Relaxed structures from a DFT study of these cases:
- In in place of one Al atom in the top plane of the Al/Co-terminated CoAl(110) surface
- In in place of one Al atom 2.1 Å below the Al/Co-terminated CoAl(110) surface
- In in place of one Al atom 4.1 Å below the Al/Co-terminated CoAl(110) surface

They can include metastable forms, forms that only their symmetry keeps from distorting, and reference structures, such as a clean host or a free molecule. Many lattices were held, and may come from another functional. Learned potentials proposed many of the starting structures, and made any amorphous part.

A slab (35 Al, 36 Co and 1 In atoms), relaxed in rev-vdW-DF2 with the first 24 atoms held:
72
Lattice="8.509 0 0 -2.8363 8.0223 0 0 0 23.5" pbc="T T F"
Al 0 0 5.5
Co 6.145 0.669 5.5
Al 3.782 1.337 5.5
Co 1.418 2.006 5.5
Al -0.945 2.674 5.5
Co 5.2 3.343 5.5
Al 2.836 4.011 5.5
Co 0.473 4.68 5.5
Al -1.891 5.348 5.5
Co 4.255 6.017 5.5
Al 1.891 6.685 5.5
Co -0.473 7.354 5.5
Co 4.255 0 7.506
Al 1.891 0.669 7.506
Co -0.473 1.337 7.506
Al 5.673 2.006 7.506
Co 3.309 2.674 7.506
Al 0.945 3.343 7.506
Co -1.418 4.011 7.506
Al 4.727 4.68 7.506
Co 2.364 5.348 7.506
Al 0 6.017 7.506
Co -2.364 6.685 7.506
Al 3.782 7.354 7.506
Al -0.001 0.001 9.506
Co 6.145 0.67 9.513
Al 3.782 1.337 9.506
Co 1.418 2.006 9.51
Al -0.945 2.674 9.506
Co 5.201 3.342 9.513
Al 2.837 4.011 9.506
Co 0.474 4.68 9.511
Al -1.891 5.348 9.506
Co 4.255 6.017 9.514
Al 1.891 6.686 9.506
Co -0.473 7.354 9.511
Co 4.252 0.003 11.508
Al 1.891 0.67 11.526
Co -0.471 1.341 11.508
Al 5.673 2.006 11.534
Co 3.308 2.671 11.508
Al 0.946 3.343 11.526
Co -1.415 4.009 11.508
Al 4.73 4.672 11.529
Co 2.366 5.349 11.507
Al 0 6.017 11.523
Co 6.144 6.685 11.507
Al 3.779 7.362 11.529
Al 0 0.002 13.522
Co 6.146 0.671 13.517
Al 3.787 1.34 13.548
Co 1.419 2.006 13.507
Al 7.56 2.673 13.548
Co 5.201 3.341 13.517
Al 2.837 4.011 13.522
Co 0.473 4.682 13.504
Al -1.891 5.348 13.522
Co 4.255 6.017 13.499
Al 1.892 6.687 13.522
Co -0.471 7.353 13.504
Co -1.398 4.054 15.448
Co 2.361 5.347 15.438
Co -2.358 6.689 15.438
Co 1.402 7.983 15.448
Co -0.428 1.318 15.451
Co 3.267 2.696 15.451
Al 1.904 0.666 15.641
Al 0.934 3.349 15.642
Al 4.72 4.705 15.631
Al 0.002 6.019 15.645
Al 3.792 7.332 15.631
In 5.674 2.007 16.134

A slab (35 Al, 36 Co and 1 In atoms), relaxed in rev-vdW-DF2 with the first 24 atoms held:
72
Lattice="8.509 0 0 -2.8363 8.0223 0 0 0 23.5" pbc="T T F"
Al 0 0 5.5
Co 6.145 0.669 5.5
Al 3.782 1.337 5.5
Co 1.418 2.006 5.5
Al -0.945 2.674 5.5
Co 5.2 3.343 5.5
Al 2.836 4.011 5.5
Co 0.473 4.68 5.5
Al -1.891 5.348 5.5
Co 4.255 6.017 5.5
Al 1.891 6.685 5.5
Co -0.473 7.354 5.5
Co 4.255 0 7.506
Al 1.891 0.669 7.506
Co -0.473 1.337 7.506
Al 5.673 2.006 7.506
Co 3.309 2.674 7.506
Al 0.945 3.343 7.506
Co -1.418 4.011 7.506
Al 4.727 4.68 7.506
Co 2.364 5.348 7.506
Al 0 6.017 7.506
Co -2.364 6.685 7.506
Al 3.782 7.354 7.506
Al 0 0 9.508
Co 6.148 0.67 9.512
Al 3.784 1.332 9.5
Co 1.418 2.004 9.512
Al -0.945 2.675 9.509
Co 5.202 3.341 9.512
Al 2.836 4.011 9.507
Co 0.471 4.681 9.512
Al -1.891 5.348 9.509
Co 4.255 6.019 9.512
Al 1.889 6.691 9.5
Co -0.475 7.353 9.512
Co 4.255 0 11.515
Al 1.892 0.66 11.53
Co -0.47 1.335 11.513
Al 5.681 2 11.531
Co 3.321 2.642 11.48
Al 0.931 3.338 11.523
Co -1.418 4.011 11.517
Al 4.742 4.685 11.523
Co 2.352 5.381 11.48
Al -0.008 6.023 11.531
Co 6.143 6.688 11.513
Al 3.781 7.363 11.53
Al 0 0.001 13.545
Co 6.155 0.673 13.526
Co 1.394 1.945 13.529
Al -0.929 2.67 13.548
Co 5.264 3.312 13.531
Co 0.409 4.711 13.531
Al 6.602 5.354 13.548
Co 4.279 6.079 13.529
Co -0.482 7.351 13.526
Al 3.794 1.308 13.561
In 2.837 4.012 13.587
Al 1.879 6.715 13.561
Co 4.255 0.001 15.5
Co -0.462 1.342 15.472
Co -1.418 4.012 15.473
Co 6.135 6.682 15.472
Co 3.341 2.588 15.567
Co 2.332 5.437 15.567
Al 1.88 0.645 15.696
Al 5.7 1.998 15.697
Al 0.936 3.344 15.739
Al 4.736 4.681 15.739
Al -0.027 6.027 15.696
Al 3.794 7.38 15.697

A slab (35 Al, 36 Co and 1 In atoms), relaxed in rev-vdW-DF2 with the first 24 atoms held:
72
Lattice="8.509 0 0 -2.8363 8.0223 0 0 0 23.5" pbc="T T F"
Al 0 0 5.5
Co 6.145 0.669 5.5
Al 3.782 1.337 5.5
Co 1.418 2.006 5.5
Al -0.945 2.674 5.5
Co 5.2 3.343 5.5
Al 2.836 4.011 5.5
Co 0.473 4.68 5.5
Al -1.891 5.348 5.5
Co 4.255 6.017 5.5
Al 1.891 6.685 5.5
Co -0.473 7.354 5.5
Co 4.255 0 7.506
Al 1.891 0.669 7.506
Co -0.473 1.337 7.506
Al 5.673 2.006 7.506
Co 3.309 2.674 7.506
Al 0.945 3.343 7.506
Co -1.418 4.011 7.506
Al 4.727 4.68 7.506
Co 2.364 5.348 7.506
Al 0 6.017 7.506
Co -2.364 6.685 7.506
Al 3.782 7.354 7.506
Al 8.502 0.005 9.514
Co 6.145 0.672 9.518
Al 3.782 1.344 9.513
Co 1.418 2.006 9.521
Al 7.563 2.667 9.513
Co 5.2 3.339 9.518
Al 2.843 4.006 9.514
Co 0.485 4.645 9.477
Al 6.601 5.342 9.5
Co 4.254 6.017 9.521
Al 1.908 6.691 9.5
Co -0.485 7.388 9.477
Co 4.287 0.057 11.534
Co 8.031 1.335 11.534
Al 5.673 2.005 11.549
Co 3.315 2.676 11.534
Co 7.059 3.954 11.534
Al 4.738 4.672 11.55
Co 2.428 5.326 11.535
Co 6.081 6.708 11.535
Al 3.771 7.361 11.55
Al 1.879 0.696 11.558
Al 0.957 3.315 11.558
In 0 6.017 11.563
Co 6.142 0.671 13.546
Co 5.203 3.339 13.546
Co 4.254 6.016 13.543
Al 8.497 0.005 13.572
Al 3.784 1.347 13.573
Co 1.418 2.005 13.561
Al 7.561 2.663 13.573
Al 2.848 4.006 13.572
Co 0.49 4.631 13.622
Al 6.6 5.342 13.594
Al 1.909 6.691 13.594
Co -0.49 7.401 13.622
Co 4.251 0.007 15.499
Co 8.031 1.334 15.496
Co 3.313 2.677 15.495
Co -1.416 4.003 15.499
Co 2.367 5.339 15.5
Co 6.142 6.694 15.5
Al 1.886 0.682 15.728
Al 5.672 2.005 15.693
Al 0.95 3.328 15.728
Al 4.731 4.681 15.693
Al 0 6.016 15.718
Al 3.778 7.352 15.692
